Relaxed structures: Pt3Pd on amorphous HfSiO4

The learned potential PET-MAD made the oxide and the electrode by melting and quenching. DFT then relaxed the atoms toward forces of 0.1 eV/Å.

A periodic stack of oxide and electrode (Hf19O76Pd20Pt61Si19), relaxed in r2SCAN:
195
Lattice="10.5 0 0 0 10.5 0 0 0 27.2684" pbc="T T T"
O 6.936 7.266 0.061
Si 10.044 1.913 0.161
O 1.026 1.226 0.415
O 6.527 2.716 0.383
O 5.442 9.422 0.526
O 1.745 9.141 0.576
O 10.484 6.505 0.958
Hf 10.079 8.425 1.019
Si 6.76 8.554 1.026
O 8.242 9.258 0.987
Hf 5.539 1.095 1.094
O 3.587 6.817 1.148
O 9.167 1.706 1.471
O 5.591 5.232 1.58
O 3.553 1.081 1.692
O 8.671 4.741 1.94
Hf 6.872 3.908 2.138
Si 4.135 5.693 2.153
Hf 1.872 10.462 2.171
O 3.176 4.39 2.336
Si 9.777 5.84 2.251
O 6.848 0.505 2.374
O 10.443 9.872 2.452
O 5.385 2.547 2.646
O 6.528 8.022 2.554
O 9.032 7.272 2.764
Hf 8.706 0.42 3.049
Hf 3.515 2.624 3.099
O 0.366 5.522 3.379
O 2.715 9.156 3.361
O 4.296 6.342 3.619
Si 7.736 7.853 3.621
O 1.771 1.381 3.675
O 6.788 4.365 4.105
O 8.201 9.272 4.212
O 9.104 1.494 4.658
O 7.378 6.837 4.807
Si 2.537 8.793 4.936
O 3.633 2.22 5.055
O 1.189 7.915 5.133
Hf 0.773 5.968 5.231
Si 3.984 6.319 5.198
Si 2.333 1.289 5.264
Si 6.754 5.41 5.314
O 2.639 5.477 5.524
O 9.984 4.184 5.588
O 3.757 7.901 5.595
O 2.559 10.24 5.693
O 5.276 5.693 5.928
O 1.238 1.895 6.261
Hf 9.827 2.173 6.362
Pd 7.625 9.416 6.446
O 7.642 4.936 6.599
O 9.984 6.344 6.834
Si 9.237 4.91 6.885
O 9.621 3.749 7.944
Pt 8.982 0.417 8.145
Pd 1.234 8.032 8.248
Pt 6.327 0.214 8.283
Pd 9.092 8.021 8.302
Pd 3.851 8.161 8.263
Pt 1.068 0.146 8.364
Pt 6.26 2.81 8.362
Pt 6.458 8.034 8.368
Pt 10.159 4.093 10.014
Pt 2.313 4.119 10.091
Pt 4.91 4.136 10.132
Pt 2.416 1.519 10.17
Pt 4.987 1.479 10.234
Pt 10.281 1.52 10.207
Pt 7.547 4.11 10.233
Pt 2.518 6.717 10.248
Pt 7.659 1.478 10.338
Pt 5.135 6.702 10.264
Pt 7.757 6.667 10.283
Pd 10.391 6.686 10.254
Pt 2.561 9.374 10.318
Pt 7.825 9.324 10.392
Pd 10.426 9.337 10.371
Pt 5.165 9.351 10.385
Pt 1.155 2.792 12.241
Pt 3.793 2.765 12.32
Pd 9.044 2.764 12.329
Pt 1.282 5.413 12.29
Pd 3.9 5.419 12.337
Pt 1.315 0.139 12.416
Pd 3.934 0.119 12.441
Pd 9.176 0.133 12.436
Pt 6.415 2.733 12.405
Pt 6.515 5.385 12.407
Pt 9.144 5.38 12.362
Pt 6.549 0.104 12.524
Pt 1.45 8.02 12.481
Pd 6.661 7.996 12.536
Pt 9.291 8.006 12.505
Pd 4.045 7.996 12.559
Pt 0.095 1.44 14.439
Pt 0.093 4.104 14.427
Pt 2.694 4.221 14.411
Pt 2.729 1.415 14.487
Pt 5.327 4.087 14.486
Pd 5.338 1.414 14.602
Pt 7.957 1.399 14.556
Pt 7.961 4.051 14.57
Pd 0.35 6.689 14.551
Pt 5.45 6.692 14.57
Pt 0.291 9.299 14.597
Pt 8.108 9.25 14.638
Pt 8.14 6.64 14.708
Pd 2.881 9.223 14.694
Pt 5.479 9.295 14.68
Pt 1.505 2.785 16.424
Pt 4.124 2.845 16.492
Pt 9.38 2.777 16.541
Pd 9.431 0.005 16.597
Pt 6.762 2.756 16.619
Pt 1.655 5.608 16.601
Pt 4.253 5.576 16.596
Pt 9.522 5.563 16.836
Pt 6.805 10.325 16.826
Pd 6.876 5.495 16.874
Pt 1.553 10.343 16.853
Pt 4.174 10.307 16.878
Pt 0.283 7.947 16.987
Pd 2.905 7.905 17.012
Pt 5.539 7.911 16.974
Pt 8.194 7.96 17.079
Pt 2.853 1.527 18.442
Pt 5.475 1.437 18.52
Pt 0.51 4.07 18.544
Pt 0.219 1.468 18.586
Pt 3.089 4.192 18.606
Pt 8.114 1.224 18.711
Pd 8.433 3.88 18.804
Pt 5.812 3.959 18.872
Pd 9.675 9.485 18.943
O 5.816 6.092 19.613
O 6.344 8.732 19.966
Si 6.417 7.258 20.598
O 2.475 5.945 20.846
Hf 6.847 10.466 20.807
O 8.007 7.104 21.007
O 5.597 3.714 21.085
Hf 4.375 5.371 21.062
O 5.013 0.362 21.189
O 10.483 6.523 21.235
O 10.018 9.119 21.173
Si 9.405 7.641 21.556
O 7.555 1.8 21.822
O 5.385 6.914 21.842
O 8.168 4.166 21.895
Si 1.267 5.808 21.891
O 2.536 10.177 21.949
Si 6.804 3.268 22.069
Si 3.861 0.558 22.268
O 0.812 1.806 22.258
O 0.806 4.275 22.258
O 3.541 2.129 22.402
Hf 0.65 10.315 22.426
Hf 9.496 2.769 22.466
O 7.348 9.394 22.455
O 3.568 4.755 22.939
O 9.319 7.828 23.242
Hf 2.163 3.111 23.345
O 1.6 6.566 23.336
O 9.42 0.788 23.447
O 6.227 3.303 23.572
Si 7.841 8.549 23.707
O 4.445 0.158 23.768
O 7.052 7.269 24.232
O 0.925 9.437 24.202
O 9.618 3.396 24.294
Hf 3.324 5.668 24.712
O 2.265 1.362 24.812
Hf 0.419 7.377 24.83
Si 8.653 0.579 24.864
O 8.172 9.533 24.952
Si 3.757 0.711 25.111
O 2.214 4.165 25.069
O 7.481 1.554 25.229
O 9.939 5.784 25.418
Hf 6.183 3.013 25.535
Si 9.341 4.303 25.608
O 5.032 4.761 25.56
O 4.652 7.241 25.614
O 7.709 4.53 25.82
Hf 6.435 6.27 25.76
O 2.153 7.153 25.821
O 3.249 9.958 26.028
O 9.788 0.87 26.074
O 4.738 1.59 26.053
Hf 1.188 10.305 26.075
O 10.347 8.692 26.322
O 9.947 3.417 26.847
Hf 3.562 8.124 26.995

A periodic stack of oxide and electrode (Hf19O76Pd20Pt61Si19), relaxed in r2SCAN:
195
Lattice="10.5 0 0 0 10.5 0 0 0 27.2808" pbc="T T T"
O 8.676 1.063 0.258
O 1.204 4.424 0.327
O 2.443 10.466 0.261
O 5.042 0.936 0.371
O 3.648 5.358 0.422
O 1.608 7.617 0.373
O 3.25 2.697 0.921
O 7.381 8.918 0.861
Hf 5.569 9.542 0.91
Si 2.637 4.249 1.001
Hf 1.051 9.451 1.131
O 9.592 3.176 1.503
Hf 8.444 7.402 1.454
Si 9.404 1.583 1.595
O 5.742 3.931 1.808
O 0.275 0.788 1.944
O 9.444 5.586 1.912
Hf 4.935 2.231 2.132
O 6.811 6.416 2.057
O 4.46 8.774 2.361
O 9.887 8.526 2.507
O 6.189 0.603 2.563
O 2.61 4.441 2.61
Si 6.273 5.108 2.831
O 8.59 1.445 3.006
O 2.212 10.018 3.021
Hf 9.427 4.224 3.372
O 7.499 4.351 3.573
Si 3.519 9.144 3.569
Si 7.38 0.525 3.66
O 7.833 9.473 3.815
O 0.889 2.928 3.934
O 5.108 5.512 3.907
Hf 1.033 0.855 4.027
Si 1.827 4.313 3.992
Si 9.345 8.895 4.035
O 4.702 2.369 4.083
O 0.65 5.432 4.112
O 2.867 7.894 4.361
O 4.29 10.064 4.655
O 10.209 10.102 4.664
O 9.29 7.548 4.896
O 7.11 1.206 5.089
O 2.917 4.473 5.156
Si 4.401 5.185 5.333
O 9.299 4.447 5.428
O 2.126 0.675 5.62
Hf 5.62 2.277 5.876
Hf 10.224 6.142 5.922
Si 2.932 7.63 5.978
Si 3.519 10.464 6.051
O 5.329 4.213 6.208
O 4.107 6.543 6.184
O 1.466 7.107 6.398
O 4.437 1.023 6.812
O 3.253 9.023 6.77
Pd 8.393 3.993 7.277
Pt 8.335 1.275 7.435
Pd 0.39 0.011 8.178
Pd 8.581 6.599 8.152
Pd 0.555 7.778 8.324
Pt 8.633 9.233 8.391
Pt 0.208 5.052 8.466
Pt 10.46 2.514 8.65
Pt 6.329 5.296 8.744
Pd 6.412 0.036 8.93
Pt 6.492 2.679 8.859
Pt 6.455 7.94 8.943
Pt 2.21 2.657 9.873
Pt 8.647 4.092 9.925
Pd 8.607 1.056 10.028
Pt 2.245 5.311 10.033
Pt 2.245 10.497 10.079
Pt 4.505 1.377 10.165
Pt 4.545 3.967 10.21
Pt 4.597 9.246 10.307
Pd 4.615 6.588 10.403
Pt 2.265 7.917 10.42
Pt 10.248 9.277 10.505
Pt 7.527 6.405 10.801
Pt 10.36 6.595 10.766
Pt 0.336 1.348 11.305
Pt 0.326 4 11.414
Pt 6.616 1.258 11.663
Pt 6.729 3.942 11.669
Pt 6.162 8.159 12.184
Pt 2.906 1.148 12.388
Pt 2.851 3.824 12.404
Pt 8.86 8.003 12.508
Pt 8.845 0.101 12.607
Pt 1.941 6.253 12.674
Pt 1.061 8.787 12.736
Pt 8.944 2.716 12.832
Pt 8.955 5.358 12.817
Pt 3.654 8.213 12.829
Pd 4.889 5.611 13.002
Pt 5.055 10.382 13.219
Pt 5.009 2.676 13.328
Pd 0.594 1.411 13.969
Pt 0.571 4.166 14.193
Pt 7.089 6.711 14.21
Pt 7.061 4.074 14.391
Pt 7.278 9.335 14.434
Pt 7.133 1.413 14.469
Pt 0.06 6.837 14.474
Pd 2.61 10.005 14.638
Pt 10.089 9.555 14.736
Pd 2.905 2.439 14.881
Pt 2.912 5.293 14.88
Pd 5.035 8.146 15.377
Pt 9.267 2.493 15.554
Pd 5.124 0.219 15.843
Pt 9.023 5.129 15.939
Pt 5.371 5.536 15.852
Pt 5.374 2.846 16.126
Pt 8.662 7.712 16.115
Pd 1.054 0.521 16.613
Pt 1.12 3.112 16.741
Pt 0.961 8.361 16.664
Pt 1.029 5.731 16.791
Pt 3.338 6.888 17.061
Pd 7.279 0.979 17.327
Pt 3.236 9.542 17.274
Pt 3.378 4.271 17.376
Pt 3.288 1.66 17.475
Pt 7.515 3.593 17.519
Pt 9.332 9.823 17.51
Pt 6.873 8.863 17.601
Pt 7.232 6.189 17.685
Pt 9.644 1.854 18.012
Pd 9.847 4.493 18.416
Pd 9.71 7.196 18.512
Pd 5.141 0.176 18.702
Pd 5.32 2.882 18.84
Pt 4.811 8.076 18.849
Pt 5.111 5.555 18.89
Pd 2.033 7.994 19.058
O 0.163 1.441 20.299
O 0.955 9.265 20.475
O 10.197 4.124 20.694
O 9.902 6.767 20.919
O 4.765 3.183 21.017
O 7.731 5.172 20.972
Si 0.338 0.081 21.179
Si 0.401 2.771 21.287
O 2.027 2.947 21.327
Si 9.257 5.333 21.374
Hf 5.874 4.798 21.6
O 9.445 9.828 21.713
Si 3.525 2.623 21.909
Hf 0.465 8.025 22.076
O 3.716 1.04 22.163
O 4.6 6.153 22.194
O 2.446 8.506 22.464
O 1.167 0.299 22.592
O 10.107 2.292 22.61
O 1.324 6.284 22.943
O 9.469 5.245 22.992
O 6.879 0.466 23.342
O 3.704 3.458 23.297
O 6.574 4.402 23.411
Hf 3.301 6.936 23.393
Hf 8.475 9.756 23.432
Hf 3.101 10.213 23.445
O 7.273 8.184 23.525
O 1.109 3.835 23.808
Si 0.373 5.23 23.811
O 10.089 8.391 23.916
O 4.58 8.566 23.919
Hf 0.616 1.954 24.338
Si 6.056 8.225 24.598
O 9.343 0.55 24.819
Si 6.214 0.6 24.802
Si 3.489 3.882 24.85
O 2.045 0.537 24.915
O 4.601 0.769 24.852
O 3.284 5.514 24.922
O 2.195 7.822 25.119
Hf 6.436 4.793 25.289
O 0.126 5.727 25.331
O 5.934 6.76 25.295
O 6.489 9.59 25.489
O 7.121 1.713 25.607
O 2.431 2.891 25.589
O 4.876 3.617 25.668
O 9.863 2.703 25.845
Hf 0.254 7.829 25.819
Si 8.706 1.54 25.986
O 7.954 4.458 26.433
Hf 3.369 1.308 26.524
Hf 3.252 7.009 26.698
O 10.352 9.419 26.888
O 9.305 6.871 27.025
O 4.543 8.396 26.959
Hf 9.77 4.785 27.229

A periodic stack of oxide and electrode (Hf19O76Pd20Pt61Si19), relaxed in r2SCAN:
195
Lattice="10.5 0 0 0 10.5 0 0 0 26.9451" pbc="T T T"
O 5.375 9.037 0.124
Hf 1.105 1.831 0.185
O 9.689 1.659 0.534
O 3.073 5.051 0.572
Hf 9.944 6.117 0.621
O 0.944 7.439 0.821
Si 1.916 8.717 0.804
O 7.854 9.462 0.979
O 5.103 6.754 1.536
Si 4.851 8.351 1.513
O 1.097 10.008 1.48
O 8.518 6.887 1.587
O 3.269 8.598 1.705
O 2.096 2.067 1.88
O 7.507 2.646 2.043
O 4.708 3.105 2.029
O 0.005 4.789 1.985
Hf 4.004 5.321 2.232
Si 3.398 2.255 2.74
Hf 7.976 8.429 2.731
O 5.78 8.977 2.69
Si 6.165 3.169 2.804
O 6.136 4.779 3.139
Si 0.471 9.977 3.051
O 9.844 8.842 3.164
O 4.048 0.935 3.334
O 10.244 0.891 3.359
O 2.864 6.244 3.505
Si 10.222 4.833 3.561
Hf 8.473 1.56 3.783
O 3.061 3.474 3.79
O 8.631 4.642 3.866
O 7.532 10.358 3.877
O 6.257 2.282 4.141
O 7.338 7.014 4.147
O 1.675 9.702 4.093
Hf 5.442 10.371 4.237
O 0.427 3.554 4.287
Si 7.254 5.44 4.271
O 0.314 6.177 4.261
Si 1.863 6.297 4.784
O 4.158 9.007 4.812
Si 1.903 3.501 5.001
Si 2.615 9.109 5.283
O 8.319 2.106 5.638
O 6.76 4.782 5.668
O 2.125 4.959 5.691
O 2.06 7.621 5.666
O 2.014 2.195 5.884
O 5.452 0.683 6.14
Hf 6.426 2.868 6.329
O 4.519 3.058 6.421
O 2.622 10.064 6.587
Hf 3.53 1.385 6.906
Pd 6.165 6.754 7.347
Pd 9.242 1.535 7.414
Pd 9.174 4.226 7.35
Pd 9.009 6.872 7.408
Pd 6.198 9.548 7.411
Pt 8.947 9.465 7.553
Pt 7.305 2.908 8.892
Pd 2.355 6.875 8.936
Pt 2.378 4.264 9.009
Pt 2.315 9.504 9.018
Pt 2.375 1.652 9.247
Pt 7.533 5.477 9.189
Pd 7.437 0.371 9.305
Pt 4.71 2.901 9.338
Pt 4.741 5.528 9.28
Pt 10.491 5.525 9.279
Pt 4.698 8.171 9.332
Pt 7.497 8.179 9.325
Pt 10.44 8.155 9.305
Pt 10.434 0.31 9.376
Pt 10.484 2.915 9.361
Pt 4.676 0.303 9.464
Pt 8.839 4.186 11.24
Pt 8.795 1.581 11.283
Pt 6.232 4.194 11.268
Pt 6.244 6.847 11.334
Pd 8.89 6.823 11.309
Pd 6.122 1.586 11.376
Pt 3.599 4.116 11.433
Pt 1.026 6.833 11.42
Pt 3.614 6.834 11.442
Pt 1.016 9.43 11.446
Pd 8.848 9.457 11.406
Pt 0.988 4.194 11.452
Pt 6.215 9.474 11.456
Pt 1.012 1.543 11.566
Pd 3.601 9.498 11.551
Pt 7.484 2.859 13.441
Pt 7.52 5.47 13.396
Pt 2.243 2.849 13.547
Pd 10.085 2.826 13.533
Pt 4.858 2.886 13.463
Pd 10.147 5.433 13.469
Pt 4.887 5.543 13.503
Pt 7.503 8.129 13.488
Pt 10.2 8.076 13.5
Pt 2.235 0.19 13.633
Pt 7.48 0.23 13.579
Pt 10.133 0.205 13.584
Pd 4.866 0.262 13.587
Pt 2.278 5.486 13.574
Pd 4.877 8.168 13.639
Pt 2.28 8.055 13.723
Pt 8.842 6.731 15.433
Pt 6.158 6.899 15.503
Pt 9.006 9.346 15.518
Pd 3.499 1.576 15.592
Pt 6.168 1.569 15.596
Pt 0.94 4.058 15.631
Pt 8.763 4.082 15.567
Pd 6.148 4.222 15.613
Pt 3.547 4.3 15.627
Pt 8.762 1.423 15.73
Pt 3.444 9.383 15.671
Pt 0.877 1.262 15.794
Pt 1.009 6.765 15.759
Pt 0.871 9.229 16.642
Pt 7.295 10.03 17.244
Pt 5.326 8.336 17.416
Pt 4.865 0.356 17.476
Pt 2.836 7.538 17.486
Pt 10.056 2.758 17.635
Pt 10.081 5.428 17.623
Pt 4.825 5.702 17.565
Pt 7.461 5.724 17.582
Pd 4.716 2.973 17.716
Pd 7.428 2.958 17.718
Pt 9.08 7.966 17.709
Pt 2.12 2.3 17.831
Pt 2.26 4.965 17.845
Pd 2.571 10.166 18.362
O 1.885 5.153 19.909
O 0.458 7.763 20.15
Si 0.858 6.244 20.528
O 6.113 9.429 20.605
O 3.403 10.38 20.632
O 8.81 9.259 20.741
O 10.066 5.316 20.893
O 1.922 2.163 21.126
O 7.447 7.038 21.15
O 0.774 10.182 21.072
Si 10.325 8.869 21.209
O 6.54 4.259 21.333
Si 7.402 8.644 21.264
Si 4.607 9.418 21.278
Si 2.092 0.571 21.376
O 4.156 7.885 21.401
Hf 8.168 5.238 21.634
Hf 1.703 4.008 21.983
O 1.696 6.332 21.987
O 3.57 4.622 22.151
O 8.82 3.531 22.719
O 10.229 8.147 22.662
O 4.766 10.09 22.746
O 8.174 0.786 22.849
Hf 5.313 3.911 22.831
O 7.171 8.854 22.906
O 2.32 0.448 23.037
Hf 3.692 6.735 22.954
O 0.055 1.721 23.224
Si 8.972 2.044 23.343
O 6.042 2.194 23.307
O 0.436 4.866 23.459
O 5.496 5.826 23.471
O 8.144 5.831 23.639
O 2.325 8.273 23.561
Hf 6.41 0.325 23.705
O 2.22 2.987 23.785
Si 1.482 1.554 23.941
Hf 0.808 6.926 23.853
Hf 6.72 7.312 24.118
O 4.794 8.07 24.349
O 2.592 5.938 24.552
Hf 3.415 9.563 24.627
Hf 9.393 4.556 24.684
O 8.713 2.51 24.924
O 4.588 3.656 24.902
O 4.596 0.761 25.023
O 1.426 0.85 25.371
O 10.19 6.334 25.457
O 7.13 10.285 25.479
Hf 2.713 4.295 25.731
Si 4.716 2.226 25.767
O 7.319 7.723 25.901
O 0.85 3.6 26.146
O 2.448 9.063 26.26
O 3.291 2.406 26.543
O 6.125 2.298 26.552
O 8.657 4.493 26.644
Si 6.971 9.162 26.633
Hf 8.086 2.603 26.916

A periodic stack of oxide and electrode (Hf19O76Pd20Pt61Si19), relaxed in r2SCAN:
195
Lattice="10.5 0 0 0 10.5 0 0 0 26.5659" pbc="T T T"
O 3.744 3.585 0.013
Hf 5.289 2.224 0.081
O 9.053 2.24 0.079
Si 10.497 1.583 0.377
O 2.744 9.886 0.48
O 10.356 10.469 0.576
O 9.578 7.045 0.693
O 6.708 3.468 0.755
O 1.648 4.825 0.872
Si 8.222 3.168 1.137
O 6.81 7.52 1.212
O 6.357 0.997 1.317
O 8.993 4.517 1.41
O 3.744 1.555 1.473
Hf 0.928 6.767 1.527
O 3.217 6.786 1.46
O 0.615 2.182 1.769
Hf 2.503 3.276 1.759
Si 3.515 10.443 1.796
O 8.727 9.258 1.856
O 4.826 9.517 1.97
Si 10.25 9.735 2.115
Hf 8.31 6.247 2.19
O 0.879 8.617 2.157
O 8.307 2.183 2.575
O 3.791 4.491 2.647
Si 6.846 1.353 2.782
Si 3.606 6.078 2.906
O 10.107 6.237 3.121
O 2.784 0.003 3.244
Hf 5.798 8.544 3.336
O 10.392 0.203 3.378
O 4.872 6.828 3.515
O 5.914 2.328 3.65
O 1.353 3.595 3.643
O 7.402 5.061 3.563
O 2.164 6.292 3.662
O 7.721 7.687 3.715
O 7.06 10.497 3.725
Hf 10.239 2.2 3.764
Hf 0.711 5.249 4.559
O 9.457 3.945 4.728
O 4.684 9.376 4.732
Si 3.367 10.306 4.771
Si 8.049 4.793 4.99
Si 8.48 7.804 5.154
O 9.961 8.421 5.207
O 8.94 0.807 5.349
O 3.723 1.307 5.347
O 0.877 1.634 5.294
Si 7.517 0.051 5.35
Hf 5.484 2.665 5.522
O 2.125 9.667 5.606
O 3.976 3.867 5.658
O 8.533 6.238 5.687
O 7.533 8.987 5.843
Hf 0.202 10.205 5.822
O 7.056 3.949 5.965
O 6.422 0.918 6.121
Hf 2.389 2.792 6.127
O 1.313 4.518 6.261
Pt 1.743 9.361 8.043
Pd 6.234 1.338 8.194
Pt 7.362 3.855 8.158
Pt 1.626 1.492 8.332
Pt 1.696 6.746 8.319
Pd 1.654 4.189 8.42
Pt 9.91 0.132 8.499
Pd 9.804 2.772 8.487
Pd 4.14 5.428 8.47
Pt 9.718 5.424 8.631
Pt 9.912 8.043 8.634
Pt 3.977 2.736 8.671
Pt 3.953 8.063 8.805
Pt 3.89 0.13 8.913
Pd 8.033 9.355 9.941
Pt 8.147 1.487 10.087
Pt 5.599 4.083 10.399
Pt 5.595 6.682 10.388
Pt 8.179 6.788 10.362
Pt 8.241 4.104 10.54
Pt 5.523 9.298 10.543
Pt 5.469 1.423 10.646
Pt 1.705 9.152 10.589
Pd 2.931 6.57 10.729
Pt 0.34 3.873 10.779
Pt 2.953 3.893 10.798
Pt 0.331 6.7 10.757
Pd 2.358 1.262 10.88
Pt 9.984 0.07 11.392
Pt 7.414 0.061 12.332
Pd 6.921 2.702 12.496
Pd 6.82 7.97 12.51
Pd 4.055 10.39 12.548
Pt 9.495 2.41 12.568
Pt 6.868 5.341 12.611
Pd 9.404 8.132 12.567
Pt 9.486 5.276 12.711
Pt 4.193 7.807 12.667
Pt 4.207 2.536 12.777
Pt 1.621 5.163 12.816
Pt 4.287 5.159 12.791
Pt 1.547 7.847 12.874
Pt 1.553 2.533 13.022
Pt 1.448 10.424 13.032
Pt 5.764 0.976 14.235
Pd 8.332 1.279 14.657
Pt 8.147 6.526 14.71
Pd 5.854 3.719 14.817
Pt 8.459 3.867 14.782
Pt 0.274 6.431 14.823
Pt 5.528 6.351 14.819
Pt 5.245 8.993 14.757
Pt 7.909 9.189 14.76
Pt 2.918 6.279 14.866
Pt 0.04 9.131 14.872
Pd 3.059 1.056 15.06
Pt 0.407 1.248 15.104
Pd 0.579 3.872 15.097
Pt 2.655 8.981 15.133
Pd 3.21 3.693 15.166
Pt 5.119 1.879 16.509
Pt 6.803 7.626 16.891
Pt 9.44 7.675 16.879
Pt 7.462 0.664 17.028
Pt 1.557 7.303 16.963
Pt 4.174 7.466 16.996
Pt 9.563 2.61 17.074
Pt 8.232 5.297 17.146
Pt 9.834 10.362 17.078
Pt 5.384 9.806 17.235
Pt 5.58 5.194 17.255
Pt 1.766 2.803 17.405
Pt 0.266 5.092 17.51
Pd 2.948 5.138 17.513
Pt 7.012 3.083 17.839
Pt 3.226 0.747 17.959
Pt 1.483 9.489 18.106
Pt 4.35 3.141 18.501
Pd 0.539 1.286 19.116
Pd 3.771 8.901 19.183
Pd 9.092 3.946 19.285
O 9.994 7.897 19.629
O 7.858 9.479 20.031
O 6.222 1.032 20.243
Si 9.307 9.083 20.536
O 4.592 3.121 20.591
Si 6.687 10.146 20.93
O 10.313 10.275 20.915
O 10.431 5.588 21.038
Si 0.146 7.165 20.964
O 5.463 9.056 21.021
Si 5.898 2.322 21.176
O 1.264 2.985 21.203
O 1.476 7.924 21.406
O 2.794 0.42 21.642
O 7.18 3.222 21.584
Hf 3.041 2.393 21.789
O 9.409 8.009 21.901
O 2.847 4.796 22.15
Hf 1.335 9.84 22.232
O 4.276 7.058 22.27
Si 5.381 8.214 22.442
O 7.245 10.448 22.41
Hf 0.855 4.504 22.462
O 5.241 1.867 22.615
O 6.828 7.591 22.759
Si 3.905 5.662 23.015
O 5.253 4.813 23.274
Hf 6.846 3.78 23.468
O 0.62 0.631 23.568
O 8.225 5.151 23.637
O 4.913 9.313 23.572
O 2.448 2.585 23.685
O 10.461 3.264 23.734
O 0.376 6.365 23.655
Hf 8.497 7.053 23.652
Hf 6.271 0.408 24.12
O 1.902 8.734 24.077
Si 0.976 2.076 24.178
O 3.186 5.96 24.418
Si 0.869 7.55 24.675
O 6.541 2.34 24.867
O 9.864 8.271 24.873
Hf 3.556 9.379 25.339
O 4.639 0.581 25.422
O 7.402 7.306 25.405
O 7.513 10.036 25.367
O 1.059 1.943 25.802
O 4.827 8.081 25.977
O 1.573 7.135 26.073
Hf 3.37 5.577 26.344
O 5.401 5.666 26.344
Si 6.062 7.108 26.365
Hf 8.579 8.776 26.483
